Relaxed structures: P42/mnm NiF2(101) on P63/mmc BaNiO3(10-10)

1 cell of NiF2(101) on 1 of BaNiO3(10-10), with [010] along [0001]; the film is strained by +3.1% and +1.4% in the plane and −1.4% along its normal. The learned potential PET-MAD placed the film on the substrate, for up to three pairs of terminations. DFT then relaxed up to 6 Å on each side of the interface, with the rest of the substrate held and the rest of the film rigid, and the same atoms of each slab alone.

The interface (10 Ba, 32 F, 26 Ni and 30 O atoms), relaxed in r2SCAN+rVV10:
98
Lattice="4.7635 0 0 0 5.6156 0 0 0 57.6" pbc="T T F"
O 3.574 0.001 7.297
Ba 3.57 2.812 7.306
O 1.194 1.274 8.026
O 1.194 4.341 8.028
Ni 0.009 0.002 8.708
Ni 2.378 0.001 8.709
O 3.577 1.259 9.44
O 3.576 4.358 9.439
O 1.195 0.002 10.176
Ba 1.188 2.808 10.417
Ba 3.573 0 12.013
O 3.573 2.808 12.192
O 1.191 1.559 12.913
O 1.191 4.057 12.913
Ni 0 2.808 13.634
Ni 2.382 2.808 13.634
O 3.573 1.559 14.355
O 3.573 4.057 14.355
O 1.191 2.808 15.076
Ba 1.191 0 15.255
Ba 3.573 2.808 16.876
O 3.573 0 17.055
O 1.191 1.249 17.776
O 1.191 4.367 17.776
Ni 0 0 18.497
Ni 2.382 0 18.497
O 3.573 1.249 19.218
O 3.573 4.367 19.218
O 1.191 0 19.939
Ba 1.191 2.808 20.118
Ba 3.573 0 21.739
O 3.573 2.808 21.918
O 1.191 1.559 22.639
O 1.191 4.057 22.639
Ni 0 2.808 23.36
Ni 2.382 2.808 23.36
O 3.573 1.559 24.081
O 3.573 4.057 24.081
O 1.191 2.808 24.802
Ba 1.206 0.004 25.015
Ba 3.58 2.811 26.607
O 3.617 0.027 26.85
O 1.25 4.386 27.545
O 1.25 1.256 27.582
Ni 0.042 0.001 28.293
Ni 2.442 0.001 28.308
O 3.634 4.34 28.914
O 3.632 1.253 28.984
Ba 1.185 2.825 29.704
O 1.21 5.589 29.771
F 2.887 4.191 31.504
F 2.356 1.566 31.639
Ni 1.476 5.492 31.882
Ni 3.74 2.688 32.291
F 0.546 3.798 32.678
F 4.712 1.001 32.752
F 2.249 5.399 33.829
F 2.91 2.608 34.034
Ni 3.765 0.88 34.557
Ni 1.374 3.754 34.555
F 0.474 2.072 35.269
F 4.642 4.853 35.262
F 2.836 0.825 36.33
F 2.244 3.667 36.358
Ni 1.36 1.992 37.051
Ni 3.743 4.8 37.051
F 0.421 0.374 37.804
F 4.681 3.182 37.802
F 2.3 1.898 38.813
F 2.803 4.705 38.812
Ni 1.36 0.281 39.565
Ni 3.743 3.088 39.565
F 4.681 1.471 40.317
F 0.421 4.279 40.318
F 2.3 0.187 41.328
F 2.803 2.993 41.326
Ni 3.743 1.377 42.08
Ni 1.36 4.185 42.08
F 0.421 2.567 42.833
F 4.681 5.375 42.831
F 2.803 1.282 43.84
F 2.3 4.091 43.842
Ni 1.36 2.474 44.594
Ni 3.743 5.281 44.594
F 0.421 0.856 45.347
F 4.681 3.663 45.346
F 2.293 2.394 46.352
F 2.811 5.201 46.351
Ni 1.387 0.769 47.093
Ni 3.718 3.577 47.093
F 4.685 1.958 47.762
F 0.42 4.765 47.763
F 2.315 0.646 48.908
F 2.789 3.453 48.906
Ni 3.888 1.793 49.529
Ni 1.218 4.6 49.531
F 4.752 0.271 50.276
F 0.35 3.08 50.277

The strained slab of P42/mnm NiF2(101) alone (32 F and 16 Ni atoms), relaxed in r2SCAN+rVV10:
48
Lattice="4.7635 0 0 0 5.6156 0 0 0 32" pbc="T T F"
F 2.339 1.427 6.565
F 2.764 4.235 6.564
Ni 3.63 2.682 7.283
Ni 1.473 5.489 7.282
F 4.691 1.04 7.918
F 0.412 3.848 7.919
F 2.817 2.553 9.065
F 2.284 5.361 9.064
Ni 3.765 0.912 9.72
Ni 1.337 3.72 9.722
F 0.438 2.083 10.452
F 4.665 4.892 10.452
F 2.829 0.836 11.492
F 2.275 3.643 11.492
Ni 1.361 2.003 12.217
Ni 3.743 4.811 12.217
F 0.422 0.385 12.971
F 4.681 3.193 12.969
F 2.3 1.909 13.98
F 2.804 4.715 13.978
Ni 1.361 0.292 14.732
Ni 3.743 3.099 14.732
F 4.681 1.481 15.483
F 0.422 4.289 15.485
F 2.3 0.198 16.494
F 2.804 3.004 16.493
Ni 3.743 1.388 17.246
Ni 1.361 4.196 17.246
F 0.422 2.578 17.999
F 4.681 5.386 17.998
F 2.804 1.293 19.007
F 2.3 4.102 19.009
Ni 1.361 2.485 19.761
Ni 3.743 5.292 19.761
F 0.422 0.867 20.514
F 4.681 3.674 20.512
F 2.293 2.405 21.518
F 2.812 5.212 21.518
Ni 1.387 0.779 22.26
Ni 3.718 3.588 22.259
F 4.686 1.969 22.928
F 0.42 4.776 22.93
F 2.316 0.657 24.074
F 2.789 3.464 24.072
Ni 3.888 1.803 24.696
Ni 1.219 4.611 24.698
F 4.753 0.282 25.442
F 0.351 3.091 25.444
